Relaxed structures from a DFT study of N on O's site in amorphous In-Ga-Zn oxide (In:Ga:Zn = 1:2:1)

They can include metastable forms and reference structures, such as a clean host or a free molecule. Learned potentials proposed many of the starting structures, and made any amorphous part.

A periodic cell (Ga36In18NO98Zn18, charge +1), relaxed in r2SCAN:
171
Lattice="13.0226 0 0 0 13.0226 0 0 0 13.0226" pbc="T T T"
O 10.954 12.979 0.146
O 0.835 12.184 0.241
O 2.079 6.509 0.341
Zn 7.067 1.564 0.413
O 6.457 9.238 0.444
Ga 5.972 7.445 0.564
Zn 8.995 6.892 0.719
O 10.883 2.89 0.873
O 7.311 3.6 0.942
O 4.004 11.141 0.903
Ga 10.893 9.161 1.023
O 5.98 13.015 1.1
Zn 2.124 11.069 1.232
O 1.452 9.296 1.363
O 9.902 5.405 1.647
O 11.937 7.687 1.565
In 12.265 12.22 1.611
O 8.541 1.301 1.729
O 4.522 2.408 1.731
O 9.259 8.579 1.719
In 5.914 10.853 1.858
In 9.111 3.283 2.113
In 5.506 4.441 2.054
In 1.584 5.588 2.118
O 11.64 10.384 2.133
O 5.682 6.627 2.197
Zn 12.365 2.948 2.329
O 8.022 11.415 2.288
Ga 11.459 6.123 2.38
O 1.288 2.312 2.503
O 12.742 4.835 2.472
Zn 4.983 0.653 2.738
O 3.26 4.587 2.67
Zn 0.246 8.627 2.712
Ga 3.043 2.778 2.873
Ga 8.482 9.718 2.946
Ga 8.139 0.103 3.005
O 12.187 0.872 2.969
O 1.016 11.931 3.04
O 6.723 9.26 3.204
Ga 1.07 0.767 3.506
O 1.184 7.055 3.486
O 10.685 3.087 3.627
Ga 5.673 7.843 3.631
O 4.065 8.748 3.724
O 5.16 11.782 3.667
O 3.3 1.161 3.819
O 8.089 4.054 3.83
O 6.671 0.87 3.966
O 5.314 3.778 4.019
O 9.591 0.112 4.179
O 11.113 6.489 4.23
Ga 10.93 1.372 4.289
Zn 3.769 10.643 4.261
O 9.476 9.799 4.482
Ga 0.345 10.87 4.488
O 12.61 9.164 4.551
Zn 10.777 8.437 4.693
In 9.72 4.88 4.78
In 2.631 7.75 4.817
In 6.875 2.791 5.034
O 5.949 6.752 5.072
O 2.04 10.314 5.076
Ga 4.98 5.176 5.167
O 1.01 0.908 5.342
Zn 12.861 6.024 5.257
Ga 5.866 12.648 5.329
O 0.618 4.245 5.462
O 3.285 5.698 5.504
In 9.774 11.58 5.54
O 12.116 11.739 5.519
In 2.996 0.828 5.959
O 11.478 1.365 6.043
O 8.932 6.336 6.146
O 1.105 7.247 6.148
N 7.504 11.867 6.065
O 4.134 12.114 6.086
Zn 12.355 3.134 6.307
O 10.584 3.959 6.342
Ga 2.226 4.371 6.272
O 5.747 1.405 6.479
O 3.172 2.814 6.508
Ga 12.816 0.085 6.609
O 8.233 2.422 6.575
O 5.995 4.428 6.567
Zn 7.104 6.133 6.627
O 3.615 8.614 6.611
Zn 12.836 8.656 6.606
O 10.849 8.594 6.877
In 2.67 10.604 7.099
O 11.941 6.163 7.184
Ga 10.263 6.785 7.332
Zn 4.857 3.062 7.431
Zn 7.061 10.526 7.368
O 1.481 12.465 7.43
O 7.655 12.47 7.482
Ga 7.317 1.237 7.639
Ga 9.774 2.923 7.556
O 10.306 11.486 7.568
Ga 4.978 8.415 7.827
In 2.148 7.284 7.938
O 1.069 9.342 7.918
O 2.123 5.074 8.019
O 6.458 7.354 8.054
O 8.398 9.436 8.145
Ga 10.203 9.77 8.188
O 5.374 10.203 8.161
O 12.255 3.256 8.267
O 12.287 0.288 8.49
O 9.414 1.359 8.596
In 12.9 5.194 8.812
Ga 10.491 12.911 8.784
O 9.233 3.965 8.996
O 9.254 6.811 8.981
O 3.798 7.823 9.078
Ga 7.826 7.983 9.082
O 2.865 11.059 9.179
O 4.236 3.247 9.298
Ga 1.276 12.172 9.283
O 6.725 1.494 9.382
O 0.789 6.99 9.491
Ga 2.793 4.41 9.667
In 12.809 2.027 9.804
O 10.901 9.29 9.82
Ga 4.558 10.797 9.761
Ga 9.697 5.348 10.095
In 0.782 8.993 10.055
O 1.103 3.802 10.223
O 11.462 5.758 10.238
O 0.298 10.981 10.29
O 1.3 0.629 10.391
Ga 5.619 2.683 10.36
O 10.197 12.131 10.401
In 8.836 2.528 10.491
O 3.39 5.779 10.707
O 5.035 12.297 10.67
Zn 6.847 12.989 10.668
O 6.96 3.823 10.797
O 8.001 8.595 10.839
O 5.204 9.374 10.779
O 10.935 2.122 10.901
Ga 3.928 7.856 10.898
Zn 11.596 10.957 10.947
Ga 9.821 8.78 11.231
O 2.441 8.82 11.413
O 9.187 4.562 11.718
Ga 12.043 6.706 11.734
Ga 6.748 9.707 11.717
O 7.474 11.374 11.672
O 8.163 1.008 11.81
O 12.924 8.285 11.936
O 5.319 1.836 11.983
Zn 0.774 3.924 12.188
O 10.291 7.329 12.23
Ga 1.314 0.611 12.268
In 9.257 12.206 12.291
Ga 7.096 4.655 12.416
O 10.362 10.139 12.448
O 0.138 2.019 12.453
Ga 3.529 5.557 12.529
O 4.548 7.207 12.5
Ga 11.339 1.666 12.621
In 4.525 12.703 12.636
O 12.485 5.229 12.716
O 2.604 3.893 12.788
O 2.972 1.016 12.875
Zn 10.698 4.564 12.914
O 7.351 6.427 12.891
Ga 1.537 8.232 12.923
Ga 3.948 2.659 12.987
O 5.098 4.546 12.983

A periodic cell (Ga36In18NO98Zn18, charge +1), relaxed in HSE06:
171
Lattice="13.0226 0 0 0 13.0226 0 0 0 13.0226" pbc="T T T"
O 10.948 12.987 0.145
O 0.837 12.19 0.241
O 2.098 6.504 0.347
Zn 7.088 1.569 0.413
O 6.448 9.249 0.433
Ga 5.98 7.451 0.554
Zn 9.006 6.889 0.735
O 10.879 2.888 0.882
O 4.016 11.153 0.91
O 7.324 3.612 0.954
Ga 10.873 9.168 1.026
O 5.991 13.015 1.085
Zn 2.13 11.057 1.209
O 1.444 9.296 1.329
O 11.909 7.693 1.582
In 12.265 12.208 1.588
O 4.527 2.422 1.706
O 9.915 5.404 1.662
O 9.245 8.595 1.723
O 8.54 1.316 1.75
In 5.92 10.857 1.856
In 5.492 4.451 2.029
In 9.121 3.285 2.129
In 1.614 5.618 2.137
O 11.629 10.393 2.118
O 5.674 6.635 2.184
Zn 12.382 2.966 2.333
O 8.008 11.42 2.327
O 12.775 4.854 2.445
Ga 11.472 6.118 2.394
O 1.296 2.284 2.544
Zn 5.018 0.668 2.722
O 3.258 4.571 2.655
Zn 0.245 8.633 2.689
Ga 3.05 2.765 2.856
Ga 8.155 0.11 3.016
O 12.184 0.845 2.951
Ga 8.471 9.721 2.959
O 1.006 11.914 3.031
O 6.715 9.256 3.191
Ga 1.031 0.738 3.51
O 1.23 7.104 3.456
O 10.717 3.087 3.622
Ga 5.661 7.846 3.618
O 5.166 11.771 3.653
O 3.397 1.197 3.817
O 4.062 8.746 3.753
O 8.129 4.011 3.867
O 6.684 0.868 3.973
O 5.343 3.818 3.992
O 9.596 0.126 4.199
O 11.109 6.469 4.241
Ga 10.951 1.371 4.277
Zn 3.775 10.636 4.293
O 12.607 9.17 4.539
O 9.47 9.803 4.491
Ga 0.347 10.874 4.488
Zn 10.783 8.443 4.697
In 9.731 4.871 4.805
In 2.618 7.759 4.831
In 6.843 2.79 5.017
Ga 4.963 5.191 5.149
O 5.94 6.757 5.056
O 2.026 10.305 5.09
O 1.101 0.798 5.334
Zn 12.813 6.006 5.34
Ga 5.865 12.606 5.286
O 0.592 4.241 5.483
O 3.264 5.696 5.478
In 9.765 11.585 5.537
O 12.122 11.712 5.54
In 3.094 0.861 5.904
O 11.567 1.341 5.993
N 7.498 11.875 6.062
O 4.125 12.082 6.054
O 8.934 6.314 6.16
O 1.083 7.249 6.151
Zn 12.319 3.13 6.348
O 10.506 3.849 6.343
Ga 2.201 4.384 6.274
O 5.634 1.385 6.437
O 3.145 2.83 6.51
Ga 12.853 0.059 6.61
O 8.088 2.415 6.632
O 5.962 4.443 6.551
Zn 7.087 6.152 6.611
O 3.6 8.617 6.623
Zn 12.857 8.706 6.587
O 10.866 8.587 6.891
In 2.648 10.619 7.104
O 11.886 6.094 7.197
Ga 10.248 6.798 7.348
Zn 4.808 3.133 7.438
Zn 7.068 10.523 7.363
O 7.624 12.484 7.442
O 1.458 12.423 7.472
Ga 7.142 1.206 7.622
Ga 9.62 2.919 7.568
O 10.275 11.494 7.562
Ga 4.966 8.424 7.835
In 2.15 7.292 7.927
O 1.081 9.338 7.928
O 2.145 5.095 8.018
O 6.453 7.371 8.047
O 8.401 9.422 8.124
Ga 10.197 9.777 8.18
O 5.385 10.201 8.166
O 12.362 3.289 8.275
O 12.274 0.316 8.473
O 9.415 1.376 8.63
In 12.908 5.209 8.834
Ga 10.493 12.931 8.764
O 9.217 3.976 9.022
O 9.238 6.813 8.985
O 3.795 7.816 9.074
Ga 7.819 7.989 9.08
O 2.883 11.061 9.181
O 4.246 3.285 9.315
Ga 1.29 12.157 9.31
O 6.64 1.456 9.367
O 0.792 6.999 9.463
Ga 2.791 4.431 9.674
In 12.82 2.028 9.78
O 10.872 9.298 9.815
Ga 4.566 10.786 9.767
Ga 9.699 5.361 10.103
In 0.813 8.982 10.058
O 1.122 3.807 10.239
O 11.456 5.79 10.229
O 0.313 10.955 10.294
O 1.267 0.621 10.407
Ga 5.624 2.689 10.363
O 10.233 12.143 10.383
In 8.884 2.538 10.518
O 3.393 5.796 10.711
O 5.045 12.26 10.709
Zn 6.841 12.992 10.68
O 6.987 3.789 10.818
O 7.998 8.603 10.831
O 5.218 9.361 10.768
O 10.978 2.138 10.918
Ga 3.936 7.842 10.892
Zn 11.601 10.934 10.923
Ga 9.811 8.785 11.232
O 2.454 8.807 11.409
O 9.203 4.568 11.718
Ga 12.031 6.71 11.739
Ga 6.752 9.719 11.712
O 7.509 11.371 11.654
O 8.178 1.014 11.795
O 12.945 8.263 11.919
O 5.315 1.836 11.975
Zn 0.787 3.924 12.194
O 10.29 7.342 12.234
In 9.284 12.216 12.242
Ga 1.312 0.621 12.28
Ga 7.105 4.654 12.423
O 10.364 10.137 12.441
O 0.157 2.025 12.522
Ga 3.543 5.559 12.526
O 4.561 7.207 12.494
Ga 11.364 1.671 12.638
In 4.525 12.704 12.648
O 12.481 5.229 12.695
O 2.631 3.894 12.768
O 2.98 1.009 12.859
Zn 10.705 4.562 12.931
O 7.361 6.426 12.899
Ga 1.548 8.215 12.911
Ga 3.95 2.651 12.972
O 5.119 4.559 12.971

A periodic cell (Ga36In18NO98Zn18, net moment 1 μB), relaxed in r2SCAN:
171
Lattice="13.0226 0 0 0 13.0226 0 0 0 13.0226" pbc="T T T"
O 11.023 12.948 0.14
O 0.897 12.145 0.24
Zn 7.068 1.552 0.301
O 2.088 6.539 0.461
O 6.52 9.188 0.468
Ga 6.003 7.415 0.581
Zn 9.021 6.879 0.701
O 4.072 11.113 0.749
O 10.893 2.888 0.882
O 7.326 3.576 0.955
Ga 10.907 9.166 1.04
O 6.018 13.009 1.047
Zn 2.22 11.008 1.13
O 1.448 9.294 1.4
O 8.621 1.221 1.553
O 9.898 5.382 1.643
O 11.943 7.681 1.592
In 12.355 12.202 1.626
O 4.554 2.444 1.728
O 9.279 8.547 1.718
In 5.94 10.839 1.778
In 9.126 3.216 2.105
In 5.551 4.434 2.082
O 11.654 10.393 2.146
In 1.613 5.568 2.207
O 5.743 6.602 2.217
O 8.066 11.364 2.202
Zn 12.434 2.912 2.319
Ga 11.469 6.085 2.357
O 12.763 4.804 2.455
O 1.379 2.337 2.632
Zn 5.038 0.662 2.654
O 3.324 4.62 2.713
Zn 0.258 8.601 2.747
Ga 8.225 0.061 2.888
Ga 8.476 9.681 2.932
O 12.277 0.882 2.953
Ga 3.141 2.805 2.956
O 1.056 11.924 3.081
O 6.715 9.254 3.214
O 5.094 11.741 3.528
Ga 1.151 0.756 3.58
O 10.713 3.068 3.609
O 1.151 7.016 3.578
Ga 5.671 7.827 3.648
O 4.054 8.705 3.75
O 6.759 0.806 3.806
O 3.449 1.174 3.831
O 8.09 3.931 3.845
O 5.295 3.716 4.046
O 9.668 0.076 4.088
O 11.114 6.425 4.211
Ga 10.99 1.351 4.257
Zn 3.731 10.606 4.294
O 9.514 9.746 4.439
Ga 0.352 10.84 4.49
O 12.576 9.14 4.554
Zn 10.777 8.361 4.661
In 9.714 4.841 4.772
In 2.618 7.752 4.889
In 6.828 2.65 5.006
O 5.932 6.693 5.059
O 1.987 10.161 5.087
Ga 5.929 12.44 5.105
Ga 4.957 5.116 5.211
Zn 12.912 6.009 5.247
O 1.227 0.796 5.41
O 0.637 4.215 5.518
In 9.826 11.538 5.472
O 3.271 5.66 5.576
O 12.149 11.703 5.559
N 7.532 11.6 5.747
In 3.29 0.851 5.946
O 11.625 1.328 5.961
O 4.063 11.878 5.964
O 8.924 6.327 6.103
O 5.621 1.002 6.188
O 1.082 7.245 6.224
Zn 12.258 3.159 6.314
O 10.386 3.743 6.327
Ga 2.229 4.321 6.385
Ga 12.902 0.071 6.63
O 8.049 2.063 6.582
O 3.319 2.844 6.634
O 6.022 4.403 6.585
Zn 7.094 6.135 6.614
Zn 12.856 8.707 6.602
O 3.619 8.6 6.665
O 10.869 8.608 6.896
O 11.838 6.041 7.098
In 2.652 10.615 7.111
Ga 10.236 6.817 7.301
Ga 9.443 2.859 7.546
Zn 7.182 10.911 7.521
O 1.449 12.401 7.53
Ga 6.92 1.01 7.623
O 10.207 11.54 7.555
Zn 4.874 3.307 7.762
Ga 5.012 8.463 7.859
In 2.175 7.321 7.991
O 6.463 7.347 8.049
O 1.069 9.364 7.956
O 2.082 5.116 8.098
O 8.393 9.501 8.117
O 12.449 3.298 8.212
Ga 10.194 9.808 8.184
O 5.471 10.214 8.194
O 12.244 0.318 8.49
O 7.341 12.544 8.55
O 9.454 1.432 8.732
O 6.077 2.094 8.8
In 12.868 5.242 8.773
Ga 10.453 12.935 8.806
O 9.244 6.862 8.946
O 9.136 4.014 8.971
Ga 7.821 8.053 9.036
O 3.841 7.846 9.126
O 2.9 11.059 9.228
Ga 1.315 12.156 9.364
O 0.724 7.036 9.475
O 4.083 3.509 9.593
In 12.818 2.043 9.745
Ga 4.626 10.844 9.741
Ga 2.628 4.561 9.84
O 10.906 9.341 9.819
Ga 9.663 5.392 10.053
In 0.753 9.016 10.091
O 11.432 5.772 10.206
O 0.984 3.855 10.343
O 1.264 0.648 10.446
Ga 5.54 2.754 10.417
O 0.302 10.999 10.368
O 10.175 12.157 10.439
Zn 7.066 12.738 10.422
In 8.943 2.587 10.548
O 5.135 12.371 10.592
O 3.171 5.977 10.844
O 8.007 8.617 10.813
O 5.188 9.434 10.842
O 6.997 3.747 10.863
O 11.045 2.181 10.969
Ga 3.894 7.923 10.957
Zn 11.585 11.012 10.984
Ga 9.825 8.812 11.226
O 2.4 8.869 11.474
O 8.102 0.979 11.64
O 9.223 4.566 11.685
Ga 12.02 6.699 11.708
Ga 6.762 9.684 11.744
O 7.488 11.345 11.808
O 5.317 1.87 12.021
O 12.903 8.27 11.963
O 10.272 7.327 12.192
Ga 1.342 0.618 12.318
Zn 0.744 3.913 12.295
Ga 7.076 4.643 12.44
In 9.251 12.246 12.363
O 10.376 10.138 12.468
In 4.61 12.731 12.539
Ga 3.522 5.613 12.609
O 4.552 7.255 12.551
Ga 11.416 1.65 12.673
O 0.208 2.01 12.719
O 12.461 5.26 12.739
O 2.609 3.929 12.834
O 3.016 0.999 12.886
Zn 10.699 4.547 12.908
O 7.375 6.41 12.875
Ga 3.924 2.667 13.01
O 5.111 4.596 12.999
Ga 1.501 8.216 12.961

A periodic cell (Ga36In18NO98Zn18, net moment 1 μB), relaxed in HSE06:
171
Lattice="13.0226 0 0 0 13.0226 0 0 0 13.0226" pbc="T T T"
O 11.002 12.957 0.147
O 0.891 12.157 0.244
Zn 7.088 1.554 0.309
O 2.114 6.536 0.475
O 6.493 9.201 0.461
Ga 5.999 7.421 0.579
Zn 9.028 6.877 0.709
O 4.08 11.135 0.756
O 10.883 2.885 0.885
O 7.322 3.591 0.973
Ga 10.891 9.168 1.041
O 6.021 13.015 1.044
Zn 2.22 10.989 1.081
O 1.443 9.287 1.372
O 8.611 1.25 1.595
O 9.912 5.382 1.648
O 11.922 7.685 1.603
In 12.344 12.191 1.611
O 4.532 2.445 1.71
O 9.262 8.563 1.71
In 5.937 10.847 1.788
In 9.128 3.231 2.119
In 5.516 4.435 2.069
O 11.639 10.398 2.128
In 1.633 5.589 2.224
O 5.706 6.607 2.207
O 8.042 11.37 2.24
Zn 12.425 2.925 2.327
O 12.789 4.819 2.432
Ga 11.479 6.082 2.366
O 1.357 2.29 2.647
Zn 5.06 0.676 2.661
O 3.303 4.584 2.72
Zn 0.259 8.6 2.733
Ga 8.226 0.067 2.904
O 12.244 0.858 2.943
Ga 3.11 2.773 2.929
Ga 8.464 9.683 2.939
O 1.016 11.914 3.088
O 6.708 9.242 3.198
O 5.103 11.74 3.539
Ga 1.075 0.729 3.593
O 10.732 3.071 3.607
O 1.179 7.038 3.571
Ga 5.662 7.825 3.642
O 6.765 0.814 3.822
O 3.508 1.206 3.841
O 4.053 8.705 3.775
O 8.136 3.917 3.875
O 5.35 3.755 4.031
O 9.655 0.084 4.117
O 11.118 6.414 4.216
Ga 10.98 1.353 4.254
Zn 3.741 10.605 4.323
O 9.511 9.745 4.437
O 12.581 9.141 4.55
Ga 0.346 10.84 4.503
Zn 10.786 8.368 4.666
In 9.732 4.839 4.797
In 2.62 7.756 4.901
In 6.838 2.659 5
O 5.937 6.702 5.051
O 1.98 10.172 5.103
Ga 5.932 12.45 5.105
Ga 4.969 5.125 5.206
Zn 12.908 6.003 5.278
O 1.253 0.747 5.408
O 0.642 4.216 5.53
In 9.813 11.531 5.468
O 3.278 5.657 5.56
O 12.137 11.693 5.567
N 7.53 11.605 5.749
In 3.309 0.867 5.916
O 11.671 1.331 5.928
O 4.054 11.891 5.974
O 8.934 6.316 6.117
O 5.621 1.002 6.186
O 1.087 7.248 6.224
Zn 12.26 3.157 6.334
O 10.378 3.714 6.331
Ga 2.239 4.325 6.381
Ga 12.9 0.056 6.63
O 8.019 2.084 6.599
O 3.31 2.839 6.639
O 6.012 4.416 6.587
Zn 7.091 6.149 6.611
Zn 12.869 8.714 6.61
O 3.615 8.604 6.674
O 10.875 8.605 6.904
O 11.831 6.033 7.109
In 2.644 10.626 7.114
Ga 10.237 6.821 7.311
Zn 7.181 10.916 7.54
O 10.19 11.538 7.545
O 1.413 12.368 7.546
Ga 6.895 1.018 7.627
Ga 9.415 2.866 7.557
Zn 4.866 3.318 7.766
Ga 5.008 8.469 7.864
In 2.183 7.319 7.984
O 6.461 7.36 8.05
O 1.091 9.354 7.965
O 2.093 5.122 8.09
O 8.389 9.492 8.113
O 12.465 3.31 8.224
Ga 10.181 9.808 8.175
O 5.466 10.216 8.198
O 12.223 0.341 8.468
O 7.33 12.561 8.551
O 9.45 1.441 8.738
O 6.052 2.091 8.807
In 12.874 5.245 8.775
Ga 10.446 12.942 8.784
O 9.237 6.856 8.947
O 9.132 4.012 8.983
Ga 7.821 8.05 9.038
O 3.843 7.833 9.122
O 2.913 11.077 9.221
O 0.732 7.035 9.449
Ga 1.318 12.141 9.373
O 4.1 3.546 9.604
In 12.806 2.039 9.735
Ga 4.628 10.845 9.745
Ga 2.626 4.569 9.833
O 10.874 9.336 9.812
Ga 9.669 5.39 10.053
In 0.789 8.997 10.09
O 11.433 5.789 10.189
O 0.993 3.845 10.33
O 1.226 0.635 10.445
Ga 5.548 2.775 10.418
O 0.315 10.968 10.36
O 10.21 12.156 10.415
Zn 7.061 12.745 10.426
In 8.958 2.593 10.558
O 5.142 12.35 10.624
O 3.151 5.984 10.844
O 7.999 8.611 10.813
O 5.193 9.432 10.833
O 7.01 3.745 10.885
Ga 3.904 7.918 10.948
O 11.052 2.173 10.974
Zn 11.59 10.969 10.95
Ga 9.812 8.804 11.226
O 2.414 8.86 11.475
O 8.123 0.981 11.641
O 9.241 4.564 11.677
Ga 12.012 6.694 11.701
Ga 6.761 9.689 11.741
O 7.525 11.332 11.785
O 12.926 8.242 11.941
O 5.317 1.878 12.012
O 10.274 7.328 12.191
Ga 1.332 0.622 12.313
Zn 0.75 3.908 12.278
In 9.28 12.242 12.303
Ga 7.065 4.646 12.457
O 4.572 7.239 12.525
O 10.382 10.126 12.456
Ga 3.525 5.61 12.596
In 4.614 12.743 12.551
Ga 11.416 1.651 12.681
O 0.204 2.009 12.724
O 12.461 5.255 12.714
O 3.015 0.997 12.844
O 2.619 3.927 12.813
Zn 10.704 4.545 12.917
O 7.374 6.408 12.896
Ga 3.92 2.661 12.992
O 5.111 4.6 12.999
Ga 1.508 8.195 12.95

A periodic cell (Ga36In18NO98Zn18, charge -1), relaxed in r2SCAN:
171
Lattice="13.0226 0 0 0 13.0226 0 0 0 13.0226" pbc="T T T"
O 11.02 12.962 0.152
Zn 7.074 1.55 0.305
O 0.897 12.162 0.263
O 2.054 6.512 0.419
O 6.517 9.164 0.476
Ga 6.001 7.392 0.573
Zn 9.002 6.881 0.688
O 4.054 11.106 0.806
O 10.891 2.9 0.891
O 7.334 3.575 0.937
Ga 10.902 9.15 1.004
O 6.013 13.015 1.058
Zn 2.197 11.036 1.224
O 1.456 9.29 1.393
O 8.628 1.232 1.554
O 9.884 5.396 1.644
O 11.94 7.671 1.56
In 12.341 12.199 1.637
O 4.558 2.447 1.701
O 9.281 8.551 1.728
In 5.942 10.834 1.791
In 9.124 3.216 2.119
In 5.558 4.423 2.063
O 11.662 10.37 2.105
In 1.577 5.584 2.196
O 5.767 6.584 2.213
O 8.045 11.373 2.228
Zn 12.404 2.924 2.354
Ga 11.439 6.117 2.386
O 12.726 4.828 2.473
O 1.33 2.352 2.593
Zn 5.025 0.672 2.66
O 3.296 4.62 2.654
Zn 0.23 8.624 2.724
Ga 8.197 0.087 2.881
Ga 3.102 2.807 2.877
Ga 8.478 9.691 2.941
O 12.279 0.84 2.982
O 1.103 11.912 3.065
O 6.72 9.241 3.211
O 5.111 11.753 3.544
Ga 1.184 0.76 3.562
O 10.71 3.024 3.622
O 1.147 7.045 3.552
Ga 5.685 7.809 3.647
O 4.074 8.691 3.732
O 6.737 0.848 3.782
O 3.367 1.163 3.763
O 8.089 3.945 3.848
O 5.282 3.741 4.022
O 9.64 0.051 4.087
O 11.081 6.479 4.23
Ga 10.987 1.298 4.284
Zn 3.775 10.591 4.296
O 12.581 9.168 4.524
O 9.427 9.827 4.502
Ga 0.418 10.852 4.51
Zn 10.76 8.487 4.716
In 9.708 4.852 4.78
In 2.608 7.774 4.868
In 6.799 2.665 5.023
O 5.939 6.689 5.067
O 2.04 10.12 5.076
Ga 5.862 12.507 5.147
Ga 4.946 5.118 5.21
Zn 12.873 6.034 5.274
O 1.218 0.854 5.394
O 0.616 4.244 5.512
O 3.259 5.684 5.545
In 9.355 11.641 5.591
O 12.334 11.639 5.687
In 3.26 0.887 5.934
O 11.624 1.304 5.986
O 4.046 11.901 5.957
O 5.482 1.156 6.133
O 8.917 6.316 6.136
N 7.366 12.088 6.146
O 1.062 7.278 6.206
Zn 12.263 3.143 6.309
O 10.399 3.753 6.324
Ga 2.217 4.348 6.365
Ga 12.953 0.07 6.642
O 8.05 2.055 6.565
O 3.286 2.878 6.607
O 6.022 4.383 6.564
Zn 7.085 6.104 6.629
Zn 12.877 8.793 6.565
O 3.628 8.592 6.659
O 10.886 8.591 6.876
O 11.846 6.02 7.125
In 2.679 10.641 7.117
Ga 10.251 6.805 7.307
Ga 7.054 0.721 7.474
Ga 9.422 2.858 7.515
O 10.23 11.542 7.524
O 1.565 12.498 7.548
Zn 4.951 3.084 7.658
Zn 7.14 10.933 7.687
Ga 5.008 8.447 7.861
O 1.084 9.396 7.939
In 2.167 7.329 7.965
O 8.4 9.472 8.036
O 2.097 5.133 8.086
O 6.46 7.336 8.062
Ga 10.201 9.811 8.135
O 12.496 3.287 8.204
O 5.422 10.203 8.232
O 12.295 0.274 8.514
O 9.548 1.451 8.705
O 6.151 1.898 8.719
In 12.901 5.231 8.79
O 7.513 12.507 8.782
Ga 10.474 12.916 8.789
O 9.14 4.016 8.955
O 9.261 6.868 8.958
Ga 7.835 8.055 9.014
O 3.824 7.847 9.123
O 2.871 11.019 9.26
Ga 1.32 12.184 9.363
O 4.127 3.412 9.513
O 0.733 7.055 9.466
In 12.824 2.035 9.746
Ga 2.703 4.505 9.786
O 10.9 9.357 9.783
Ga 4.583 10.791 9.8
Ga 9.674 5.378 10.046
In 0.802 9.033 10.078
O 11.443 5.77 10.208
Ga 5.595 2.635 10.308
O 1.032 3.854 10.319
O 0.327 11.005 10.37
O 10.23 12.18 10.447
O 1.279 0.659 10.467
In 8.95 2.555 10.506
Zn 6.997 12.774 10.537
O 5.088 12.313 10.654
O 7.005 3.682 10.825
O 3.244 5.919 10.809
O 8.017 8.655 10.783
O 5.202 9.381 10.863
O 11.051 2.209 10.975
Ga 3.906 7.866 10.952
Zn 11.609 11.002 10.97
Ga 9.836 8.816 11.193
O 2.425 8.84 11.469
O 8.136 0.992 11.681
O 9.21 4.571 11.679
Ga 12.028 6.706 11.709
Ga 6.772 9.683 11.76
O 12.912 8.281 11.946
O 7.469 11.35 11.905
O 5.332 1.829 11.97
O 10.276 7.348 12.192
Ga 1.344 0.631 12.337
Zn 0.754 3.917 12.266
In 9.27 12.245 12.339
Ga 7.092 4.609 12.395
O 10.378 10.138 12.443
Ga 3.513 5.582 12.598
O 4.527 7.228 12.577
In 4.576 12.719 12.588
Ga 11.412 1.662 12.679
O 0.203 2.024 12.701
O 12.459 5.25 12.721
O 2.618 3.904 12.803
O 7.365 6.393 12.841
O 3.015 1.019 12.908
Zn 10.691 4.554 12.911
Ga 3.973 2.678 12.959
O 5.118 4.563 12.971
Ga 1.508 8.218 12.954
